Relaxed structures from a DFT study of interstitial H near the interface of SiO2 on the polar faces of 4H-SiC

They can include metastable forms and reference structures, such as a clean host or a free molecule. Learned potentials proposed many of the starting structures, and made any amorphous part.

A periodic cell (C182H17O126Si240, net moment 1 μB), relaxed in HSE06:
565
Lattice="10.6704 11.089 0 -11.524 11.089 0 -0.8096 0.6209 25.9901" pbc="T T T"
C 3.634 15.725 0.514
C -7.929 7.628 0.638
C 3.17 7.597 0.635
C 6.173 6.835 0.679
C -4.944 6.867 0.707
C -2.832 9.046 0.704
C 8.28 9.037 0.715
C 7.544 12.138 0.742
C -6.592 12.741 0.676
C 4.512 12.719 0.653
C 0.549 16.39 0.735
C 1.893 2.38 0.808
C -1.076 3.056 0.814
C 0.969 5.302 0.764
C -1.911 6.076 0.801
C 0.183 8.289 0.812
C -5.791 9.823 0.801
C 5.31 9.807 0.784
C -8.773 10.568 0.781
C 2.323 10.55 0.768
C -0.672 11.206 0.779
C 10.432 11.206 0.79
C -3.559 12.143 0.751
C 1.466 13.467 0.769
C -1.504 14.145 0.809
C -4.487 14.984 0.798
C 6.608 14.981 0.786
C -2.329 17.157 0.821
C -0.239 19.382 0.82
C 4.039 4.616 0.959
Si 3.205 13.985 1.241
Si 2.328 16.943 1.182
Si 2.726 5.864 1.281
Si -3.245 7.33 1.345
Si -6.222 8.09 1.343
Si 4.886 8.066 1.322
Si 1.9 8.81 1.349
Si -4.065 10.336 1.292
Si 7.037 10.327 1.282
Si -7.904 13.952 1.344
Si 5.31 16.221 1.3
Si 0.611 3.58 1.417
Si -2.358 4.326 1.396
Si -1.118 9.504 1.382
Si 4.039 11.036 1.366
Si -7.058 11.05 1.379
Si -10.061 11.75 1.411
Si 1.037 11.747 1.388
Si -4.926 13.274 1.371
Si 6.174 13.265 1.357
Si 0.187 14.668 1.398
Si -2.781 15.412 1.408
Si -5.761 16.218 1.357
Si -3.661 18.408 1.353
Si 1.472 19.912 1.358
Si -1.538 20.592 1.393
Si -0.231 6.588 1.454
Si -1.888 12.458 1.515
Si 9.21 12.457 1.516
Si -0.645 17.675 1.45
C 2.327 16.932 3.132
C 2.733 5.857 3.206
C -3.222 7.322 3.231
C -6.219 8.072 3.224
C 4.883 8.064 3.213
C 1.906 8.802 3.239
C -4.062 10.316 3.205
C 7.036 10.312 3.198
C 4.038 11.033 3.244
C 6.17 13.24 3.241
C -7.909 13.961 3.248
C 3.198 13.986 3.167
C 5.302 16.201 3.199
C -3.644 18.408 3.238
C 1.481 19.894 3.244
C 0.62 3.609 3.29
C -2.361 4.361 3.268
C -0.226 6.576 3.305
C -1.098 9.523 3.263
C -7.06 11.036 3.259
C -10.053 11.752 3.287
C 1.045 11.757 3.266
C -1.918 12.479 3.346
C 9.177 12.477 3.347
C -4.927 13.243 3.255
C 0.199 14.697 3.274
C -2.783 15.447 3.279
C -5.774 16.207 3.252
C -0.644 17.66 3.301
C -1.522 20.61 3.271
Si -4.505 8.573 3.839
Si 6.594 8.57 3.837
Si 4.885 14.476 3.846
Si 1.92 15.214 3.827
Si 4.023 17.43 3.828
Si 0.212 1.893 3.938
Si 2.338 4.122 3.864
Si -0.654 4.846 3.904
Si -3.66 5.598 3.855
Si 4.452 6.343 3.851
Si 1.485 7.083 3.887
Si -1.52 7.807 3.893
Si -7.488 9.306 3.874
Si 3.61 9.303 3.864
Si 0.62 10.027 3.882
Si 8.726 10.749 3.907
Si -2.37 10.752 3.907
Si -5.352 11.52 3.876
Si 5.746 11.517 3.865
Si -8.341 12.251 3.901
Si 2.762 12.266 3.859
Si -0.212 12.984 3.928
Si -3.222 13.724 3.904
Si 7.872 13.724 3.894
Si -6.209 14.475 3.876
Si -1.073 15.932 3.901
Si -4.071 16.688 3.883
Si 1.074 18.161 3.859
Si -1.94 18.893 3.895
Si 0.192 21.111 3.894
C -3.656 5.597 5.745
C 4.456 6.345 5.747
C -4.507 8.566 5.737
C 6.592 8.564 5.737
C 4.887 14.469 5.744
C 1.92 15.213 5.737
C 4.028 17.431 5.73
C 0.202 1.894 5.807
C 2.343 4.124 5.761
C -0.655 4.85 5.779
C 1.487 7.08 5.77
C -1.516 7.81 5.773
C -7.488 9.301 5.767
C 3.609 9.302 5.759
C 0.622 10.031 5.775
C -2.372 10.755 5.785
C 8.724 10.752 5.784
C -5.353 11.506 5.765
C 5.744 11.505 5.755
C -8.34 12.25 5.79
C 2.76 12.261 5.76
C -0.223 12.986 5.8
C -3.224 13.722 5.781
C 7.87 13.721 5.773
C -6.206 14.469 5.768
C -1.077 15.937 5.778
C -4.072 16.687 5.766
C 1.07 18.161 5.753
C -1.938 18.895 5.776
C 0.195 21.114 5.785
Si 0.638 3.627 6.39
Si -2.371 4.362 6.373
Si 2.762 5.847 6.393
Si -0.221 6.581 6.378
Si -3.234 7.328 6.363
Si -6.211 8.065 6.373
Si 4.888 8.068 6.375
Si 1.908 8.803 6.394
Si -1.086 9.532 6.401
Si -4.081 10.277 6.4
Si 7.015 10.276 6.397
Si -7.057 11.02 6.404
Si 4.039 11.025 6.39
Si -10.044 11.751 6.417
Si 1.057 11.757 6.405
Si -1.942 12.484 6.391
Si 9.151 12.482 6.388
Si -4.934 13.225 6.389
Si 6.159 13.225 6.377
Si -7.909 13.977 6.401
Si 3.189 13.98 6.388
Si 0.218 14.717 6.385
Si -2.79 15.449 6.384
Si -5.788 16.202 6.372
Si 5.303 16.199 6.36
Si 2.338 16.931 6.386
Si -0.64 17.666 6.375
Si -3.656 18.418 6.37
Si 1.483 19.884 6.395
Si -1.513 20.618 6.404
C -2.369 4.357 8.248
C -0.215 6.583 8.248
C -3.236 7.333 8.237
C -5.793 16.202 8.249
C 5.299 16.201 8.242
C -0.637 17.671 8.249
C -3.66 18.424 8.243
C 0.643 3.626 8.26
C 2.761 5.844 8.283
C -6.209 8.063 8.267
C 4.89 8.067 8.266
C -9.188 8.795 8.283
C 1.908 8.802 8.28
C -1.084 9.536 8.283
C -4.081 10.279 8.29
C 7.015 10.28 8.287
C -7.059 11.016 8.294
C 4.036 11.021 8.285
C -10.046 11.755 8.299
C 1.055 11.76 8.293
C -1.944 12.48 8.261
C 9.149 12.477 8.256
C -4.938 13.214 8.267
C 6.154 13.214 8.258
C -7.907 13.971 8.291
C 3.189 13.974 8.286
C 0.221 14.717 8.261
C -2.789 15.445 8.258
C 2.334 16.93 8.282
C -1.512 20.623 8.286
Si -1.06 3.103 8.843
Si -1.936 6.115 8.823
Si -4.529 14.946 8.84
Si 6.563 14.945 8.833
Si -2.359 17.205 8.829
Si 1.051 5.347 8.905
Si -4.932 6.83 8.889
Si -7.906 7.564 8.918
Si 3.192 7.572 8.91
Si 0.2 8.302 8.9
Si -2.798 9.045 8.903
Si -5.785 9.781 8.926
Si 5.31 9.786 8.922
Si -8.763 10.52 8.919
Si 2.334 10.525 8.916
Si -11.762 11.264 8.909
Si -0.661 11.266 8.909
Si -3.646 12.006 8.92
Si 7.447 12.006 8.915
Si -6.636 12.737 8.942
Si 4.457 12.74 8.94
Si -9.613 13.487 8.921
Si 1.486 13.49 8.926
Si -1.48 14.193 8.853
Si -7.486 15.696 8.914
Si 3.608 15.696 8.918
Si 0.628 16.435 8.914
Si -5.358 17.922 8.891
Si -0.227 19.389 8.904
Si -3.227 20.136 8.906
C -1.05 3.089 10.697
C -1.936 6.119 10.668
C -1.469 14.18 10.712
C -4.539 14.935 10.688
C 6.554 14.934 10.681
C -2.36 17.209 10.675
C 1.05 5.341 10.804
C -4.93 6.828 10.784
C -7.902 7.565 10.822
C 3.196 7.575 10.806
C 0.195 8.294 10.787
C -2.8 9.043 10.795
C -5.785 9.78 10.827
C 5.309 9.785 10.824
C -8.767 10.52 10.804
C 2.328 10.526 10.802
C -11.766 11.272 10.797
C -0.666 11.273 10.799
C -3.643 12.01 10.828
C 7.45 12.01 10.822
C -9.615 13.494 10.818
C 1.482 13.498 10.831
C -7.481 15.695 10.811
C 3.612 15.696 10.823
C 0.626 16.43 10.821
C -5.358 17.92 10.785
C -0.231 19.382 10.792
C -3.229 20.134 10.798
C -6.638 12.733 10.863
C 4.453 12.737 10.868
Si -2.367 4.351 11.083
Si -2.79 15.442 11.093
Si -1.512 1.423 11.448
Si 0.598 3.616 11.43
Si -5.325 5.091 11.387
Si 2.768 5.85 11.417
Si -0.258 6.559 11.386
Si -3.214 7.297 11.385
Si -9.198 8.796 11.419
Si 1.898 8.801 11.411
Si -1.082 9.54 11.393
Si -4.074 10.277 11.439
Si 7.019 10.28 11.439
Si -10.051 11.762 11.399
Si 1.046 11.764 11.408
Si 6.178 13.252 11.448
Si -5.752 16.181 11.385
Si -0.684 17.649 11.399
Si -3.642 18.387 11.388
Si -1.511 20.63 11.394
Si -6.194 8.057 11.464
Si 4.9 8.063 11.46
Si -7.072 10.994 11.48
Si 4.021 10.997 11.482
Si -1.935 12.513 11.456
Si -4.916 13.252 11.451
Si -7.918 13.984 11.478
Si 3.175 13.989 11.501
Si 0.178 14.709 11.459
Si 2.339 16.93 11.454
C -2.361 4.333 12.805
C -2.785 15.425 12.815
C -5.278 5.078 13.265
C 2.789 5.865 13.297
C -0.286 6.527 13.284
C -3.195 7.265 13.279
C -9.217 8.792 13.293
C 1.876 8.794 13.283
C -1.081 9.554 13.261
C -4.075 10.276 13.324
C 7.017 10.278 13.326
C -10.048 11.761 13.253
C 1.048 11.764 13.264
C -5.707 16.169 13.264
C -0.712 17.618 13.299
C -3.625 18.355 13.281
C -1.509 20.643 13.261
C -1.516 1.448 13.421
C 0.56 3.616 13.364
C -6.177 8.052 13.404
C 4.915 8.055 13.401
C -7.076 10.977 13.403
C 4.016 10.976 13.405
C -1.942 12.539 13.43
C -4.905 13.266 13.384
C 6.194 13.264 13.379
C -7.938 14.001 13.423
C 0.137 14.712 13.411
C 2.358 16.945 13.357
C 3.155 14.008 13.463
Si -0.899 4.785 13.823
Si -3.456 5.432 13.785
Si -1.5 7.809 13.842
Si -1.332 15.879 13.845
Si -3.888 16.522 13.789
Si -1.93 18.901 13.845
Si -2.74 2.877 13.865
Si 2.256 4.192 13.934
Si -6.541 6.295 13.919
Si 4.545 6.296 13.9
Si 1.425 7.062 13.863
Si -10.48 10.042 13.873
Si 0.617 10.042 13.879
Si -2.367 10.771 13.927
Si 8.727 10.772 13.924
Si -8.366 12.234 13.949
Si -3.169 13.968 13.873
Si 0.995 18.158 13.895
Si 0.225 1.871 13.971
Si -4.432 8.522 13.956
Si 6.66 8.524 13.955
Si -7.539 9.212 14.036
Si 3.548 9.208 14.037
Si -5.351 11.515 13.962
Si 5.739 11.516 13.964
Si 2.732 12.233 13.962
Si -0.204 12.959 13.993
Si -6.184 14.503 13.951
Si 4.923 14.502 13.958
Si 1.819 15.284 14.042
C -2.367 4.401 15.12
C -2.808 15.494 15.131
H 1.279 7.125 15.31
H 0.838 18.23 15.343
O 2.018 4.517 15.513
O -6.302 6.16 15.548
O 4.738 6.161 15.533
O -1.558 7.939 15.473
O -10.431 10.212 15.515
O 0.668 10.208 15.524
O -1.991 19.031 15.474
O 0.422 1.658 15.631
O -4.105 8.557 15.586
O 6.983 8.558 15.585
O -2.361 10.506 15.556
O 8.73 10.508 15.554
O -5.438 11.516 15.578
O 5.629 11.534 15.58
O -8.581 12.121 15.579
O 2.519 12.111 15.591
O -6.062 14.721 15.584
O 5.091 14.718 15.587
O -7.761 8.938 15.655
O 3.3 8.918 15.654
O -0.004 12.74 15.653
O 1.561 15.578 15.656
Si -2.611 8.997 16.122
Si -3.046 20.088 16.121
H -2.377 4.441 16.205
Si -10.006 11.632 16.202
Si 1.097 11.626 16.218
H -2.827 15.534 16.216
Si -6.41 16.003 16.509
Si 4.758 16.001 16.514
H -0.747 1.752 17.022
Si 2.32 5.127 16.967
O 2.355 6.74 17.093
Si 3.024 8.229 17.115
Si -8.021 8.253 17.118
Si -5.296 11.843 17.137
Si 5.752 11.833 17.147
H -1.126 12.851 17.1
Si 1.975 16.227 17.09
O 2.032 17.841 17.087
O -4.064 12.865 17.32
O 6.977 12.857 17.355
O -7.737 15.679 17.376
O 3.45 15.652 17.396
O -5.327 16.364 17.644
O -4.835 5.282 17.652
O -2.36 8.95 17.692
O -6.632 12.572 17.695
O 4.417 12.555 17.729
O -2.796 20.031 17.69
O -6.58 8.22 17.836
O 4.476 8.165 17.811
O -9.903 11.478 17.801
O 1.213 11.488 17.82
O -1.119 1.533 17.885
O 1.271 4.375 17.936
O -5.041 10.425 17.885
O 6.002 10.395 17.859
O -1.504 12.643 17.963
O -9.041 9.091 18.054
O 2.04 9.089 18.072
O 1.081 15.692 18.326
Si -2.918 13.252 18.388
Si 8.168 13.254 18.368
O -2.391 3.789 18.466
O -2.822 14.875 18.503
Si 5.528 9.055 18.64
O -2.177 6.492 18.699
Si -5.534 9.102 18.68
O -2.619 17.572 18.729
Si -2.72 8.001 18.944
Si -9.646 10.312 18.926
Si 1.464 10.324 18.95
Si -3.171 19.082 18.937
O -4.782 19.155 19.028
O -4.328 8.105 19.08
Si -7.053 13.32 19.068
Si 4.103 13.309 19.132
O -8.637 13.628 19.087
Si -5.227 5.033 19.245
Si -5.716 16.147 19.241
Si 1.715 3.615 19.296
O 2.546 13.701 19.289
O -6.19 14.618 19.404
O 5.037 14.573 19.402
Si -2.411 5.073 19.455
Si -2.874 16.158 19.49
O -0.385 21.097 19.64
H -6.268 5.937 19.726
O 0.064 10.048 19.696
Si 1.448 14.817 19.653
H -6.721 17.087 19.722
O -3.359 12.568 19.788
O 7.784 12.599 19.795
O 0.44 2.924 20.007
O 4.844 9.543 20.006
O -6.234 9.609 20.033
O -3.878 5.209 20.124
O -4.359 16.283 20.116
O 2.241 4.822 20.239
O -8.619 10.65 20.155
O 2.512 10.666 20.16
O -6.653 12.298 20.242
O 0.084 14.129 20.185
O -2.035 8.59 20.267
O 4.536 12.252 20.263
O -2.521 19.705 20.263
O -1.297 4.842 20.596
Si -7.079 10.815 20.676
Si 4.061 10.773 20.673
O -1.79 15.942 20.661
Si -1.017 9.698 20.845
Si -1.454 20.782 20.809
O 2.002 15.761 20.878
Si -0.462 3.587 21.191
O -1.892 10.972 21.328
O 9.255 10.994 21.313
Si -2.867 12.27 21.291
Si 8.284 12.29 21.292
Si -0.957 14.705 21.295
O 1.017 6.773 21.562
Si 1.734 5.329 21.669
O -1.975 13.548 21.744
O -1.482 2.478 21.753
O 0.624 17.803 21.764
O -0.26 9.024 22.114
O -0.686 20.105 22.062
O 0.625 4.246 22.232
O 4.545 10.717 22.22
O -6.63 10.806 22.236
O -4.201 12.088 22.215
O 6.954 12.074 22.215
Si 1.223 16.352 22.177
O 3.087 5.474 22.522
O -0.023 15.328 22.484
Si 0.231 7.609 22.702
Si -0.238 18.736 22.765
Si -5.509 11.634 23.085
Si 5.653 11.566 23.065
O -1.055 6.741 23.202
O -1.55 17.885 23.228
O 2.101 16.609 23.512
O 4.827 12.699 23.838
O -6.301 12.82 23.841
O 1.274 7.778 23.937
Si 3.78 5.364 23.958
O 0.71 19.039 24.047
O -2.222 4.466 24.136
O -2.688 15.555 24.131
O -6.263 17.132 24.087
O 3.64 14.786 24.236
O -6.025 5.996 24.325
O -7.176 8.182 24.278
O 3.997 8.201 24.282
O -4.451 8.294 24.297
O 2.328 10.043 24.348
O -2.423 10.423 24.348
O -4.977 10.719 24.3
O 6.188 10.687 24.299
O -1.751 13.14 24.346
O -7.583 14.926 24.343
O -4.792 19.377 24.293
O -1.305 2.05 24.352
O -8.699 10.134 24.364
O -0.008 11.246 24.358
O -11.076 11.262 24.36
O 2.233 12.61 24.368
O -8.888 12.696 24.391
O -2.79 21.494 24.364
Si -1.465 5.882 24.498
Si -1.928 16.969 24.495
Si 3.243 16.27 24.616
Si -5.791 7.524 24.831
Si 5.388 7.513 24.791
Si 2.472 8.491 24.762
Si -8.663 8.576 24.78
Si -3.824 9.729 24.84
Si 3.656 13.287 24.757
Si -7.478 13.399 24.779
H 2.849 5.981 24.905
Si 7.337 9.712 24.852
Si -9.579 11.342 24.93
Si 1.498 11.284 24.916
Si -1.469 11.644 24.908
Si 9.658 11.646 24.919
Si -2.276 3.13 25.08
Si -2.719 14.22 25.077
O -0.065 5.686 25.334
O -0.519 16.763 25.314
O -2.517 6.778 25.358
O -4.063 13.235 25.367
O 7.046 13.235 25.36
O -2.968 17.847 25.38
H 1.039 3.018 25.703
H -4.842 4.501 25.682
H -0.654 8.86 25.707
H 4.475 10.442 25.681
H -6.634 10.46 25.699
H 0.572 14.097 25.665
H -5.292 15.615 25.693
H -1.069 19.958 25.716
